Relaxed crystal structures

Cs2ZnTiTe4 (Fddd), relaxed in r2SCAN:
{"group": "Fddd", "origin": 2, "cell": {"a": 6.305, "b": 15.476, "c": 27.167}, "sites": [["Ti", "8a", 0.125, 0.125, 0.125], ["Zn", "8b", 0.125, 0.125, 0.625], ["Cs", "16g", 0.125, 0.125, 0.4446], ["Te", "32h", 0.8807, 0.2214, 0.1801]]}

ZnP2 (P21/c), relaxed in r2SCAN:
{"group": "P2_1/c", "cell": {"a": 8.81, "b": 7.264, "c": 7.534, "beta": 102.35}, "sites": [["Zn", "4e", 0.082, 0.7471, 0.3945], ["Zn", "4e", 0.3923, 0.0962, 0.2243], ["P", "4e", 0.3756, 0.427, 0.2165], ["P", "4e", 0.242, 0.4843, 0.4283], ["P", "4e", 0.2351, 0.0191, 0.44], ["P", "4e", 0.0766, 0.256, 0.3948]]}

CdZnP4 (P21/c), relaxed in r2SCAN:
{"group": "P2_1/c", "cell": {"a": 9.196, "b": 7.344, "c": 7.785, "beta": 102.2}, "sites": [["Zn", "4e", 0.0702, 0.7452, 0.3914], ["Cd", "4e", 0.3925, 0.0927, 0.2252], ["P", "4e", 0.3533, 0.4426, 0.2099], ["P", "4e", 0.2293, 0.489, 0.4183], ["P", "4e", 0.2205, 0.0144, 0.4427], ["P", "4e", 0.0753, 0.257, 0.3945]]}

ZnP2 (P21/c), relaxed in r2SCAN:
{"group": "P2_1/c", "cell": {"a": 17.724, "b": 7.182, "c": 7.536, "beta": 102.29}, "sites": [["Zn", "4e", 0.0396, 0.747, 0.3939], ["Zn", "4e", 0.1956, 0.0975, 0.2241], ["P", "4e", 0.1875, 0.4312, 0.2164], ["P", "4e", 0.1211, 0.4864, 0.4288], ["P", "4e", 0.1176, 0.0169, 0.4395], ["P", "4e", 0.039, 0.2559, 0.3952], ["P", "4e", 0.5559, 0.7495, 0.402], ["Zn", "4e", 0.6944, 0.0953, 0.224], ["P", "4e", 0.6869, 0.4373, 0.2166], ["P", "4e", 0.6202, 0.4891, 0.4286], ["P", "4e", 0.6169, 0.0158, 0.4396], ["Zn", "4e", 0.5228, 0.2585, 0.3873]]}

MgZnP4 (P21/c), relaxed in r2SCAN:
{"group": "P2_1/c", "cell": {"a": 9.144, "b": 7.335, "c": 7.794, "beta": 102.29}, "sites": [["Zn", "4e", 0.071, 0.7453, 0.3913], ["Mg", "4e", 0.3881, 0.0981, 0.2234], ["P", "4e", 0.3565, 0.4468, 0.2097], ["P", "4e", 0.2317, 0.4891, 0.4181], ["P", "4e", 0.222, 0.0143, 0.4425], ["P", "4e", 0.0756, 0.2573, 0.3948]]}

BeZnP4 (P21/c), relaxed in r2SCAN:
{"group": "P2_1/c", "cell": {"a": 8.569, "b": 6.978, "c": 7.329, "beta": 102.34}, "sites": [["Be", "4e", 0.0788, 0.7479, 0.3941], ["Zn", "4e", 0.3871, 0.0949, 0.2228], ["P", "4e", 0.3672, 0.4362, 0.2149], ["P", "4e", 0.228, 0.495, 0.428], ["P", "4e", 0.2224, 0.008, 0.4339], ["P", "4e", 0.0577, 0.2552, 0.3899]]}

BeZnP4 (Pbca), relaxed in r2SCAN:
{"group": "Pbca", "cell": {"a": 16.749, "b": 6.978, "c": 7.324}, "sites": [["Be", "8c", 0.0395, 0.7479, 0.3746], ["Zn", "8c", 0.1936, 0.0951, 0.1251], ["P", "8c", 0.1836, 0.4364, 0.124], ["P", "8c", 0.1136, 0.4946, 0.3713], ["P", "8c", 0.1116, 0.0077, 0.3781], ["P", "8c", 0.0288, 0.2543, 0.3753]]}

Be2ZnP6 (P-1), relaxed in r2SCAN:
{"group": "P-1", "cell": {"a": 24.418, "b": 7.016, "c": 7.248, "alpha": 90, "beta": 85.75, "gamma": 85.89}, "sites": [["Be", "2i", 0.0275, 0.7413, 0.3676], ["Be", "2i", 0.0277, 0.7454, 0.8679], ["P", "2i", 0.0198, 0.2492, 0.3702], ["P", "2i", 0.0201, 0.2405, 0.8704], ["P", "2i", 0.0781, 0.4746, 0.3524], ["P", "2i", 0.0769, 0.4726, 0.8581], ["P", "2i", 0.0768, 0.9892, 0.3578], ["P", "2i", 0.0786, 0.9864, 0.8525], ["Zn", "2i", 0.1342, 0.0638, 0.0925], ["Zn", "2i", 0.1339, 0.37, 0.5914], ["P", "2i", 0.1269, 0.4051, 0.0924], ["P", "2i", 0.127, 0.0321, 0.5913], ["Zn", "2i", 0.2115, 0.8514, 0.571], ["Zn", "2i", 0.2112, 0.5444, 0.0722], ["P", "2i", 0.2183, 0.5082, 0.5695], ["P", "2i", 0.2187, 0.8838, 0.072], ["P", "2i", 0.268, 0.4382, 0.31], ["P", "2i", 0.2672, 0.439, 0.8053], ["P", "2i", 0.2689, 0.9274, 0.3056], ["P", "2i", 0.2675, 0.9283, 0.811], ["Be", "2i", 0.3208, 0.171, 0.2947], ["Be", "2i", 0.3193, 0.1714, 0.7952], ["P", "2i", 0.3251, 0.6673, 0.2936], ["P", "2i", 0.3236, 0.6689, 0.7939], ["Be", "2i", 0.3705, 0.6542, 0.029], ["Be", "2i", 0.3706, 0.6596, 0.5354], ["P", "2i", 0.3691, 0.1622, 0.03], ["P", "2i", 0.369, 0.1562, 0.5355], ["P", "2i", 0.4245, 0.3976, 0.0217], ["P", "2i", 0.4233, 0.3966, 0.5159], ["P", "2i", 0.422, 0.8923, 0.0229], ["P", "2i", 0.4233, 0.8919, 0.5159], ["Be", "2i", 0.4756, 0.8857, 0.2555], ["Be", "2i", 0.4774, 0.3761, 0.2562], ["P", "2i", 0.4735, 0.8854, 0.7576], ["P", "2i", 0.4755, 0.3772, 0.755]]}
